Relaxed point defects in Ba3ZnON2 (P4/mmm)

Each is one defect in a periodic cell, named by the atoms that it adds and removes. Nearby atoms may have rearranged, and its site needn't be the most stable one. Unless it was free, the lattice is the bulk crystal's, which may come from another functional.

C in place of one N atom (Ba24CN15O8Zn8, charge +1, atomic moments summing to 1 μB), loosely relaxed in r2SCAN:
56
Lattice="-8.2147 -8.2147 0 8.2147 -8.2147 0 0 -8.2147 9.1672" pbc="T T T"
O -2.029 -14.361 0.031
O 2.062 -14.37 0.024
Ba -5.78 -10.189 2.439
Ba 5.758 -10.195 2.423
Ba -2.132 -14.284 2.58
Ba 2.122 -14.278 2.572
Ba -1.974 -10.24 2.554
Ba 1.963 -10.244 2.554
Ba -2.098 -6.207 2.556
Ba 2.089 -6.213 2.552
N -4.108 -12.327 2.7
N 4.098 -12.334 2.701
N -4.028 -8.114 2.735
N 4.022 -8.113 2.741
N -0.002 -8.201 2.806
N -0.008 -12.338 2.852
N -0.007 -3.006 3.172
C -0.026 -18.473 3.992
Zn -4.127 -12.326 4.533
Zn 4.127 -12.33 4.533
Zn 0.006 -16.571 4.579
Zn -4.119 -16.376 4.57
Zn 4.115 -16.375 4.566
Zn -0.002 -8.143 4.631
Zn -0.002 -12.306 4.665
Zn -0.003 -4.358 4.737
N -4.124 -12.311 6.346
N 4.129 -12.315 6.346
N -4.102 -16.413 6.388
N 4.102 -16.411 6.384
Ba -1.983 -18.485 6.46
Ba 1.978 -18.491 6.469
N -0.003 -16.337 6.482
Ba -2.005 -14.39 6.492
Ba 2.004 -14.395 6.487
N -0.001 -12.276 6.498
Ba -2.084 -10.259 6.495
Ba 2.085 -10.259 6.496
N -0.003 -8.209 6.469
N 0.006 -20.567 6.589
Ba -6.155 -14.39 6.568
Ba 6.154 -14.395 6.572
Ba -4.024 -16.398 9.043
Ba 4.023 -16.393 9.039
Ba -4.152 -12.338 9.037
Ba 4.128 -12.337 9.038
Ba 0.005 -8.261 9.024
O -6.153 -18.407 9.082
Ba -0.008 -16.412 9.098
O -2.003 -14.28 9.148
O 2.048 -14.272 9.143
Ba -0.002 -12.268 9.064
O -2.016 -10.187 9.081
Ba -0.018 -20.55 9.165
O -2.05 -18.418 9.16
O 2.116 -18.428 9.16

C in place of one N atom (Ba24CN15O8Zn8, charge +3), loosely relaxed in r2SCAN:
56
Lattice="-8.2147 -8.2147 0 8.2147 -8.2147 0 0 -8.2147 9.1672" pbc="T T T"
O -2.01 -14.394 0.007
O 2.011 -14.403 0.033
O -2.044 -6.171 0.017
O 2.014 -6.135 0.046
O -2.124 -10.281 0.066
Ba -5.483 -10.276 2.276
Ba 5.723 -10.295 2.522
Ba 2.109 -14.353 2.606
Ba -2.117 -14.34 2.582
Ba -1.92 -10.277 2.603
Ba 1.953 -10.277 2.554
Ba -2.118 -6.23 2.576
Ba 2.123 -6.233 2.612
N 4.014 -12.39 2.742
N 4.026 -8.179 2.723
N -3.994 -8.087 2.748
N -4.003 -12.484 2.757
N 0.007 -12.425 2.81
N 0.003 -8.153 2.816
N -7.944 -10.886 3.109
C 0.219 -17.841 3.276
Zn -0.206 -20.291 4.599
Zn -4.098 -16.386 4.558
Zn 4.128 -16.377 4.575
Zn -4.093 -12.373 4.581
Zn -0.004 -12.351 4.634
Zn 4.099 -12.374 4.574
Zn 0 -8.184 4.638
Zn -0.314 -16.703 4.728
N 0.001 -20.561 6.36
N -4.076 -16.391 6.372
N 4.076 -16.42 6.386
N 0.004 -16.251 6.419
N -4.16 -12.29 6.389
N 4.148 -12.333 6.388
Ba 2.06 -18.473 6.509
N -0.007 -12.286 6.465
Ba -2.076 -10.263 6.54
Ba 2.059 -10.26 6.465
N 0 -8.208 6.471
Ba -6.183 -14.379 6.564
Ba 6.169 -14.41 6.551
Ba -2.059 -14.312 6.583
Ba 2.038 -14.35 6.567
Ba -2.185 -18.499 6.664
O 2.027 -10.299 9.015
O 2.059 -18.494 9.139
Ba 4.059 -16.422 9.081
Ba -4.064 -16.318 9.057
Ba 4.143 -12.442 9.066
Ba -4.165 -12.326 9.09
Ba 0.03 -12.224 9.075
Ba 0.015 -8.295 9.064
Ba -0.005 -20.594 9.155
Ba 0.008 -16.389 9.159
O -2.067 -10.273 9.158

C in place of one N atom (Ba24CN15O8Zn8, atomic moments summing to 0.5 μB), loosely relaxed in r2SCAN:
56
Lattice="-8.2147 -8.2147 0 8.2147 -8.2147 0 0 -8.2147 9.1672" pbc="T T T"
O -2.012 -14.388 0.008
O 2.046 -14.383 0.013
O 2.114 -10.216 0.002
Ba -5.741 -10.214 2.424
Ba -1.965 -10.249 2.544
Ba 5.797 -10.215 2.465
Ba -2.114 -6.233 2.545
Ba -2.133 -14.286 2.559
Ba 2.112 -14.276 2.565
Ba 1.974 -10.247 2.559
Ba 2.085 -6.223 2.558
N -4.096 -12.348 2.725
N 4.069 -12.343 2.709
N -4.036 -8.134 2.734
N 4.004 -8.135 2.727
N -0.009 -12.328 2.844
N -0.008 -8.233 2.826
N -8.181 -11.119 3.267
C 0.098 -18.306 4
Zn 4.127 -12.343 4.543
Zn -0.097 -16.479 4.64
Zn -4.102 -16.376 4.561
Zn 4.112 -16.385 4.565
Zn -4.111 -12.338 4.555
Zn -0.006 -8.145 4.647
Zn -0.001 -12.31 4.656
Zn -0.093 -4.386 4.734
Ba -1.972 -18.506 6.403
Ba 1.937 -18.49 6.403
N -4.114 -16.405 6.386
N 4.126 -16.404 6.384
N -4.101 -12.319 6.37
N 4.124 -12.315 6.364
Ba -6.167 -14.363 6.546
Ba -2.002 -14.4 6.472
Ba 2.007 -14.408 6.481
Ba 6.146 -14.394 6.543
N -0.002 -12.274 6.489
Ba -2.092 -10.258 6.501
Ba 2.091 -10.253 6.476
N -0.004 -8.211 6.487
N 0.037 -20.507 6.599
N 0.057 -16.326 6.563
Ba -4.005 -16.394 9.015
Ba 4.004 -16.413 9.038
Ba -4.169 -12.314 9.037
Ba 0.007 -12.295 9.032
Ba 4.139 -12.332 9.019
Ba 0.001 -8.246 9.019
Ba -0.021 -20.558 9.145
O -2.094 -18.437 9.149
Ba -0.004 -16.435 9.099
O -2.018 -14.295 9.137
O -2.031 -10.201 9.098
O 2.055 -10.243 9.064
O 2.037 -14.277 9.154

C in place of one N atom (Ba24CN15O8Zn8, charge +2, atomic moments summing to 0.5 μB), loosely relaxed in r2SCAN:
56
Lattice="-8.2147 -8.2147 0 8.2147 -8.2147 0 0 -8.2147 9.1672" pbc="T T T"
O -2.065 -14.331 0.032
O 2.045 -14.335 0.029
Ba 0.002 -12.341 0.001
O 2.024 -6.048 0.001
Ba -5.756 -10.207 2.422
Ba 5.761 -10.208 2.435
Ba -2.13 -14.283 2.587
Ba 2.126 -14.282 2.579
Ba -1.964 -10.231 2.555
Ba 1.966 -10.233 2.556
Ba -2.105 -6.183 2.569
Ba 2.109 -6.186 2.567
N -4.078 -12.324 2.702
N 4.07 -12.327 2.704
N -4.032 -8.093 2.732
N 4.031 -8.096 2.74
N -0.007 -12.34 2.822
N 0 -8.11 2.811
N 0.002 -3.109 3.082
C 0.017 -18.539 3.925
Zn -4.121 -12.323 4.535
Zn 4.122 -12.323 4.536
Zn -0.004 -16.716 4.581
Zn -4.114 -16.381 4.569
Zn 4.115 -16.381 4.563
Zn 0.001 -12.315 4.639
Zn 0.003 -8.15 4.632
Zn -0.005 -20.537 4.756
N -4.143 -12.318 6.346
N 4.153 -12.316 6.346
N -4.075 -16.445 6.385
N 4.08 -16.444 6.378
N 0.006 -16.328 6.415
N 0.001 -20.715 6.541
Ba -2.034 -18.474 6.513
Ba 2.035 -18.474 6.508
Ba -2.011 -14.375 6.505
Ba 2.019 -14.378 6.514
N 0.004 -12.292 6.471
Ba -2.075 -10.267 6.495
Ba 2.081 -10.266 6.503
N 0.005 -8.227 6.461
Ba -6.141 -14.413 6.581
Ba 6.149 -14.415 6.582
Ba 0.005 -8.268 9.026
O 6.17 -18.374 9.087
Ba -4.027 -16.384 9.061
Ba 0.006 -16.396 9.103
Ba 4.045 -16.394 9.057
Ba -4.138 -12.351 9.053
Ba 0.016 -12.256 9.071
Ba 4.143 -12.349 9.052
O 2.01 -10.19 9.082
O -2.052 -18.4 9.162
O 2.045 -18.401 9.162
O -2.054 -14.287 9.164

C in place of one N atom (Ba48CN31O16Zn16, charge -1), relaxed in r2SCAN:
112
Lattice="8.2147 8.2147 -9.1672 8.2147 -8.2147 -9.1672 -8.2147 8.2147 -9.1672" pbc="T T T"
Ba 6.149 6.149 -24.884
Zn 4.099 4.099 -22.822
Zn 8.214 8.214 -22.647
N 8.216 4.09 -21.14
N 4.092 8.213 -21.14
N 4.102 4.1 -20.992
Ba 6.187 6.186 -20.947
N 8.214 8.213 -20.773
Ba 4.139 8.215 -18.35
Ba 0 -0.001 -18.323
Ba 4.1 0 -18.332
Ba 8.214 0 -18.314
O 2.049 2.046 -18.327
O 6.165 2.05 -18.324
O 10.264 2.049 -18.322
Ba 4.121 4.12 -18.312
Ba 8.215 4.14 -18.349
O 6.128 6.128 -18.307
O 2.052 6.163 -18.325
Ba 0.001 8.214 -18.314
O 2.052 10.265 -18.324
Ba 2.062 -2.063 -15.718
Ba 6.164 -2.058 -15.731
Ba 10.266 -2.058 -15.732
Ba -2.065 2.065 -15.719
Ba 2.063 2.064 -15.717
Ba 6.164 2.058 -15.732
Ba 10.266 2.058 -15.73
Ba -2.057 6.164 -15.732
Ba 2.055 6.165 -15.734
Ba 6.162 6.162 -15.715
Ba -2.057 10.265 -15.734
Ba 2.055 10.264 -15.732
N 4.149 0.001 -15.629
N 12.279 0.001 -15.628
N 8.215 4.116 -15.619
N -0.001 4.154 -15.626
N 4.113 8.216 -15.618
N -0.001 12.277 -15.627
N 8.214 0.002 -15.508
N 4.116 4.117 -15.469
N -0.001 8.216 -15.51
C 0 0.003 -15.307
Zn 4.12 0 -13.797
Zn 12.308 0 -13.796
Zn 0 4.121 -13.795
Zn 8.214 4.107 -13.79
Zn 4.106 8.214 -13.79
Zn 0 12.308 -13.796
Zn 4.114 -4.114 -13.653
Zn 8.214 0 -13.691
Zn -4.115 4.115 -13.651
Zn 4.115 4.115 -13.655
Zn 0 8.215 -13.692
N 8.215 -4.108 -11.972
N 4.122 -0.002 -11.974
N 0.001 4.121 -11.972
N 8.214 4.104 -11.972
N -4.106 8.213 -11.971
N 4.107 8.213 -11.972
N 8.215 -0.001 -11.862
N 0.001 8.213 -11.863
N 4.112 -4.113 -11.823
Ba 2.029 -2.028 -11.782
Ba -2.028 2.028 -11.782
Ba 2.029 2.027 -11.782
N -4.113 4.112 -11.822
N 4.113 4.111 -11.825
Ba 6.156 -2.052 -11.748
Ba 10.271 -2.051 -11.75
Ba 6.156 2.051 -11.749
Ba 10.271 2.05 -11.748
Ba -2.051 6.155 -11.747
Ba 2.053 6.155 -11.748
Ba 6.157 6.157 -11.745
Ba -2.051 10.273 -11.748
Ba 2.053 10.273 -11.747
O 6.167 -6.167 -9.161
Ba 8.213 -4.115 -9.166
O 6.165 -2.053 -9.156
Ba 4.075 -0.001 -9.184
O 6.164 2.05 -9.157
Ba -0.001 4.074 -9.182
Ba 8.213 4.114 -9.166
O -6.167 6.167 -9.161
O -2.05 6.165 -9.156
O 2.049 6.165 -9.156
O 6.166 6.164 -9.159
Ba 4.114 8.214 -9.165
Ba 4.096 -4.095 -9.144
O 2.085 -2.085 -9.14
Ba 0.001 0 -9.085
O -2.086 2.086 -9.14
O 2.085 2.083 -9.14
Ba -4.094 4.094 -9.145
Ba 4.094 4.093 -9.144
Ba 2.054 -2.053 -6.549
N 4.1 0.001 -6.451
Ba -2.053 2.054 -6.549
Ba 2.053 2.052 -6.548
N 0 4.1 -6.452
N 4.097 -4.098 -6.298
N -0.002 0.002 -6.255
N -4.1 4.103 -6.3
N 4.097 4.101 -6.301
Zn 4.108 -0.001 -4.622
Zn 0 4.107 -4.623
Zn -0.001 0 -4.452
Ba 2.055 -2.056 -2.581
N 0 -0.001 -2.627
Ba -2.058 2.057 -2.58
Ba 2.055 2.055 -2.578
